Relaxed structures from a DFT study of cyclo[CH(SiCl)CHCHCHCH] adsorbed on Si-terminated MnP-type RhSi(011) (axes b < a < c)

They can include metastable forms and reference structures, such as a clean host or a free molecule. Learned potentials proposed many of the starting structures, and made any amorphous part.

A slab (C5ClH5Rh48Si49), relaxed in rev-vdW-DF2 with the first 48 atoms held:
108
Lattice="13.2151 0 0 -5.5688 11.9845 0 0 0 22.5" pbc="T T F"
Si 12.645 1.027 6
Si 5.431 1.414 6
Si 7.949 4.023 6
Si 0.735 4.41 6
Si 3.253 7.019 6
Si 9.255 7.406 6
Si -1.443 10.016 6
Si 4.559 10.403 6
Rh 10.353 0.718 6.726
Rh 1.421 2.201 6.726
Rh 5.657 3.714 6.726
Rh 9.94 5.197 6.726
Rh 0.961 6.71 6.726
Rh 5.244 8.194 6.726
Rh -3.735 9.707 6.726
Rh 0.548 11.19 6.726
Rh 3.475 0.243 6.992
Rh 7.711 1.756 6.992
Rh -1.221 3.239 6.992
Rh 3.015 4.752 6.992
Rh 7.298 6.235 6.992
Rh -1.681 7.748 6.992
Rh 2.602 9.231 6.992
Rh 6.838 10.744 6.992
Si 3.701 2.543 7.718
Si 9.702 2.93 7.718
Si -0.995 5.539 7.718
Si 5.006 5.926 7.718
Si 7.524 8.535 7.718
Si 0.31 8.922 7.718
Si 2.828 11.531 7.718
Si -4.386 11.918 7.718
Si 0.161 2.173 8.795
Si 6.162 2.559 8.795
Si 8.68 5.169 8.795
Si 1.466 5.556 8.795
Si 3.984 8.165 8.795
Si -3.23 8.552 8.795
Si -0.712 11.161 8.795
Si 5.289 11.548 8.795
Rh 6.848 0.35 9.521
Rh 11.084 1.863 9.521
Rh 2.152 3.346 9.521
Rh 6.388 4.859 9.521
Rh -2.544 6.343 9.521
Rh 1.692 7.856 9.521
Rh 5.975 9.339 9.521
Rh -3.004 10.852 9.521
Rh 4.223 1.398 9.729
Rh 8.442 2.922 9.739
Rh -0.465 4.394 9.731
Rh 3.747 5.924 9.732
Rh -0.943 8.909 9.717
Rh 3.347 10.378 9.739
Rh 7.571 11.906 9.737
Rh 8.052 7.411 9.773
Si 9.127 0.703 10.488
Si 1.925 1.092 10.475
Si 4.424 3.712 10.477
Si 10.461 4.077 10.477
Si -0.21 6.686 10.474
Si 5.747 7.076 10.495
Si 8.251 9.695 10.49
Si 1.061 10.053 10.507
Si 9.421 6.405 11.646
Si -2.402 9.81 11.568
Si 5.622 0.462 11.662
Si 11.694 0.772 11.665
Si 0.898 3.444 11.655
Si 6.993 3.775 11.663
Si 2.23 6.807 11.719
Si 4.725 9.43 11.679
Rh -1.733 7.579 12.146
Rh 3.307 0.182 12.244
Rh -1.418 3.135 12.232
Rh 2.997 4.578 12.247
Rh 7.711 1.561 12.279
Rh 7.132 6.157 12.283
Rh 2.412 9.147 12.304
Rh 6.872 10.524 12.26
Rh 0.706 1.162 12.499
Rh 5.001 2.635 12.496
Rh 9.213 4.146 12.455
Rh 0.264 5.568 12.508
Rh 4.515 7.151 12.506
Rh -0.206 10.145 12.494
Rh 4.151 11.609 12.501
Rh 8.915 8.593 12.728
Si 2.699 2.352 13.043
Si 5.225 4.942 13.036
Si -4.152 10.951 13.037
Si 9.945 1.94 13.075
Si 6.539 8.309 13.088
Si 1.836 11.307 13.056
Si -2.039 5.324 13.233
Si 0.463 7.943 13.271
Si -2.373 8.3 14.255
C 0.682 5.942 14.944
H -0.139 3.914 15.026
C -0.31 4.991 15.004
H 1.751 5.722 14.972
C -1.676 5.623 15.108
C 0.137 7.342 15.101
Cl -1.686 10.142 15.156
C -1.395 7.111 15.422
H -2.369 5.13 15.802
H 0.644 7.946 15.867
H -1.58 7.34 16.484

A slab (C5ClH5Rh48Si49), relaxed in rev-vdW-DF2 with the first 48 atoms held:
108
Lattice="13.2151 0 0 -5.5688 11.9845 0 0 0 22.5" pbc="T T F"
Si 12.645 1.027 6
Si 5.431 1.414 6
Si 7.949 4.023 6
Si 0.735 4.41 6
Si 3.253 7.019 6
Si 9.255 7.406 6
Si -1.443 10.016 6
Si 4.559 10.403 6
Rh 10.353 0.718 6.726
Rh 1.421 2.201 6.726
Rh 5.657 3.714 6.726
Rh 9.94 5.197 6.726
Rh 0.961 6.71 6.726
Rh 5.244 8.194 6.726
Rh -3.735 9.707 6.726
Rh 0.548 11.19 6.726
Rh 3.475 0.243 6.992
Rh 7.711 1.756 6.992
Rh -1.221 3.239 6.992
Rh 3.015 4.752 6.992
Rh 7.298 6.235 6.992
Rh -1.681 7.748 6.992
Rh 2.602 9.231 6.992
Rh 6.838 10.744 6.992
Si 3.701 2.543 7.718
Si 9.702 2.93 7.718
Si -0.995 5.539 7.718
Si 5.006 5.926 7.718
Si 7.524 8.535 7.718
Si 0.31 8.922 7.718
Si 2.828 11.531 7.718
Si -4.386 11.918 7.718
Si 0.161 2.173 8.795
Si 6.162 2.559 8.795
Si 8.68 5.169 8.795
Si 1.466 5.556 8.795
Si 3.984 8.165 8.795
Si -3.23 8.552 8.795
Si -0.712 11.161 8.795
Si 5.289 11.548 8.795
Rh 6.848 0.35 9.521
Rh 11.084 1.863 9.521
Rh 2.152 3.346 9.521
Rh 6.388 4.859 9.521
Rh -2.544 6.343 9.521
Rh 1.692 7.856 9.521
Rh 5.975 9.339 9.521
Rh -3.004 10.852 9.521
Rh 4.214 1.389 9.719
Rh 8.445 2.929 9.735
Rh -0.474 4.387 9.738
Rh 3.751 5.92 9.743
Rh 8.053 7.389 9.744
Rh -0.953 8.915 9.726
Rh 3.349 10.383 9.725
Rh 7.574 11.914 9.728
Si 9.119 0.711 10.461
Si 1.91 1.085 10.514
Si 4.431 3.699 10.487
Si 10.455 4.076 10.496
Si -0.263 6.7 10.468
Si 5.758 7.08 10.521
Si 8.283 9.695 10.482
Si 1.055 10.073 10.47
Si 11.716 0.842 11.605
Si 5.612 0.476 11.652
Si 0.915 3.404 11.691
Si 6.998 3.814 11.679
Si 9.41 6.441 11.658
Si 2.328 6.776 11.671
Si 4.76 9.414 11.657
Si -2.435 9.788 11.659
Rh 3.317 0.184 12.224
Rh 7.713 1.577 12.249
Rh -1.691 7.566 12.229
Rh 6.764 10.581 12.193
Rh -1.373 3.17 12.301
Rh 3.001 4.549 12.267
Rh 7.103 6.171 12.292
Rh 2.436 9.162 12.25
Rh 5.012 2.644 12.509
Rh 9.231 4.164 12.515
Rh 0.32 5.628 12.481
Rh 4.538 7.181 12.529
Rh 8.797 8.588 12.494
Rh -0.176 10.159 12.478
Rh 4.145 11.622 12.464
Rh 0.667 1.071 12.697
Si 9.934 1.945 13.049
Si -1.983 5.345 13.04
Si 0.541 7.944 13.007
Si 1.836 11.335 13.024
Si 2.695 2.303 13.096
Si 5.231 4.957 13.083
Si 6.483 8.452 13.341
Si -3.999 10.914 13.277
Si 6.823 11.665 14.236
H -2.807 8.431 14.917
C -3.83 8.809 14.944
H 8.273 6.934 15.084
C 8.266 8.026 15.069
C -4.162 10.271 15.084
C 7.009 8.845 15.19
C 7.531 10.302 15.433
Cl 10.974 0.751 15.475
H -3.54 10.823 15.804
H 6.302 8.493 15.954
H 7.378 10.582 16.487

A slab (C5ClH5Rh48Si49), relaxed in rev-vdW-DF2 with the first 48 atoms held:
108
Lattice="13.2151 0 0 -5.5688 11.9845 0 0 0 22.5" pbc="T T F"
Si 12.645 1.027 6
Si 5.431 1.414 6
Si 7.949 4.023 6
Si 0.735 4.41 6
Si 3.253 7.019 6
Si 9.255 7.406 6
Si -1.443 10.016 6
Si 4.559 10.403 6
Rh 10.353 0.718 6.726
Rh 1.421 2.201 6.726
Rh 5.657 3.714 6.726
Rh 9.94 5.197 6.726
Rh 0.961 6.71 6.726
Rh 5.244 8.194 6.726
Rh -3.735 9.707 6.726
Rh 0.548 11.19 6.726
Rh 3.475 0.243 6.992
Rh 7.711 1.756 6.992
Rh -1.221 3.239 6.992
Rh 3.015 4.752 6.992
Rh 7.298 6.235 6.992
Rh -1.681 7.748 6.992
Rh 2.602 9.231 6.992
Rh 6.838 10.744 6.992
Si 3.701 2.543 7.718
Si 9.702 2.93 7.718
Si -0.995 5.539 7.718
Si 5.006 5.926 7.718
Si 7.524 8.535 7.718
Si 0.31 8.922 7.718
Si 2.828 11.531 7.718
Si -4.386 11.918 7.718
Si 0.161 2.173 8.795
Si 6.162 2.559 8.795
Si 8.68 5.169 8.795
Si 1.466 5.556 8.795
Si 3.984 8.165 8.795
Si -3.23 8.552 8.795
Si -0.712 11.161 8.795
Si 5.289 11.548 8.795
Rh 6.848 0.35 9.521
Rh 11.084 1.863 9.521
Rh 2.152 3.346 9.521
Rh 6.388 4.859 9.521
Rh -2.544 6.343 9.521
Rh 1.692 7.856 9.521
Rh 5.975 9.339 9.521
Rh -3.004 10.852 9.521
Rh -0.474 4.388 9.737
Rh 3.748 5.921 9.727
Rh 8.046 7.388 9.736
Rh 3.351 10.38 9.715
Rh 7.574 11.911 9.739
Rh 4.237 1.422 9.784
Rh 8.442 2.905 9.756
Rh -0.937 8.938 9.773
Si 4.426 3.73 10.438
Si 9.135 0.691 10.458
Si 1.938 1.071 10.506
Si 10.457 4.075 10.483
Si -0.274 6.701 10.488
Si 5.754 7.081 10.485
Si 8.244 9.696 10.478
Si 1.076 10.081 10.494
Si 7.015 3.808 11.61
Si 5.626 0.37 11.66
Si 11.694 0.792 11.66
Si 0.918 3.438 11.661
Si 9.441 6.451 11.669
Si 2.317 6.76 11.654
Si 4.722 9.445 11.652
Si -2.414 9.762 11.667
Rh 3.038 4.538 12.236
Rh 2.419 9.144 12.225
Rh 3.303 0.157 12.316
Rh -1.384 3.151 12.283
Rh 7.135 6.155 12.273
Rh -1.691 7.543 12.295
Rh 6.809 10.569 12.253
Rh 7.637 1.587 12.351
Rh 0.707 1.163 12.521
Rh 9.228 4.141 12.486
Rh 0.326 5.608 12.492
Rh 4.532 7.147 12.502
Rh 8.813 8.621 12.5
Rh -0.235 10.101 12.546
Rh 4.099 11.623 12.476
Rh 5.024 2.572 12.573
Si 9.943 1.921 13.044
Si 5.236 4.939 13.016
Si 0.571 7.905 13.025
Si 6.515 8.334 13.044
Si -4.192 10.927 13.025
Si 2.7 2.333 13.081
Si -1.99 5.324 13.05
Si 1.863 11.263 13.275
Si 6.538 2.107 14.33
C -0.105 10.46 14.817
H -0.084 9.408 15.112
C 1.141 11.291 15.064
H -2.256 10.858 15.311
C -1.235 11.239 15.288
C 6.198 0.668 15.588
Cl 7.168 3.699 15.571
C 4.73 0.467 15.757
H 1.857 10.821 15.758
H 4.068 1.229 16.174
H 6.701 0.99 16.516

A slab (C5ClH5Rh48Si49), relaxed in rev-vdW-DF2 with the first 48 atoms held:
108
Lattice="13.2151 0 0 -5.5688 11.9845 0 0 0 22.5" pbc="T T F"
Si 12.645 1.027 6
Si 5.431 1.414 6
Si 7.949 4.023 6
Si 0.735 4.41 6
Si 3.253 7.019 6
Si 9.255 7.406 6
Si -1.443 10.016 6
Si 4.559 10.403 6
Rh 10.353 0.718 6.726
Rh 1.421 2.201 6.726
Rh 5.657 3.714 6.726
Rh 9.94 5.197 6.726
Rh 0.961 6.71 6.726
Rh 5.244 8.194 6.726
Rh -3.735 9.707 6.726
Rh 0.548 11.19 6.726
Rh 3.475 0.243 6.992
Rh 7.711 1.756 6.992
Rh -1.221 3.239 6.992
Rh 3.015 4.752 6.992
Rh 7.298 6.235 6.992
Rh -1.681 7.748 6.992
Rh 2.602 9.231 6.992
Rh 6.838 10.744 6.992
Si 3.701 2.543 7.718
Si 9.702 2.93 7.718
Si -0.995 5.539 7.718
Si 5.006 5.926 7.718
Si 7.524 8.535 7.718
Si 0.31 8.922 7.718
Si 2.828 11.531 7.718
Si -4.386 11.918 7.718
Si 0.161 2.173 8.795
Si 6.162 2.559 8.795
Si 8.68 5.169 8.795
Si 1.466 5.556 8.795
Si 3.984 8.165 8.795
Si -3.23 8.552 8.795
Si -0.712 11.161 8.795
Si 5.289 11.548 8.795
Rh 6.848 0.35 9.521
Rh 11.084 1.863 9.521
Rh 2.152 3.346 9.521
Rh 6.388 4.859 9.521
Rh -2.544 6.343 9.521
Rh 1.692 7.856 9.521
Rh 5.975 9.339 9.521
Rh -3.004 10.852 9.521
Rh 8.444 2.921 9.742
Rh -0.477 4.388 9.73
Rh 3.748 5.917 9.732
Rh 3.339 10.379 9.741
Rh 7.566 11.912 9.719
Rh 4.216 1.388 9.767
Rh 8.055 7.417 9.775
Rh -0.948 8.906 9.763
Si 8.249 9.739 10.443
Si 9.126 0.703 10.473
Si 1.929 1.067 10.49
Si 4.421 3.719 10.462
Si 10.457 4.056 10.466
Si -0.237 6.686 10.452
Si 5.748 7.069 10.51
Si 1.02 10.079 10.549
Si 5.627 0.45 11.636
Si 9.394 6.366 11.603
Si -2.43 9.828 11.625
Si 11.726 0.75 11.659
Si 0.903 3.454 11.65
Si 6.996 3.789 11.667
Si 2.307 6.796 11.656
Si 4.744 9.425 11.667
Rh 6.869 10.512 12.246
Rh 7.712 1.568 12.274
Rh -1.371 3.124 12.252
Rh 2.991 4.591 12.255
Rh 7.118 6.137 12.317
Rh -1.769 7.558 12.291
Rh 2.421 9.155 12.287
Rh 3.364 0.135 12.389
Rh 0.731 1.11 12.487
Rh 4.991 2.629 12.456
Rh 9.238 4.123 12.486
Rh 0.285 5.648 12.501
Rh 4.528 7.156 12.531
Rh 8.828 8.525 12.492
Rh 4.16 11.604 12.486
Rh -0.212 10.159 12.734
Si 9.955 1.912 13.039
Si 2.67 2.371 12.995
Si 5.223 4.922 13.045
Si -1.98 5.271 13.035
Si 1.882 11.323 13.005
Si 0.541 7.928 13.053
Si 6.53 8.324 13.108
Si -4.167 10.88 13.293
Si -2.946 8.049 14.257
C -2.087 11.857 14.562
C -0.787 11.207 14.761
H 3.402 0.857 15.034
C -3.177 10.845 14.956
H 0.108 11.799 14.96
C -0.95 9.874 15.13
C -2.406 9.54 15.324
H -0.156 9.266 15.566
Cl 9.968 6.475 15.654
H -3.784 11.196 15.806
H -2.579 9.248 16.375
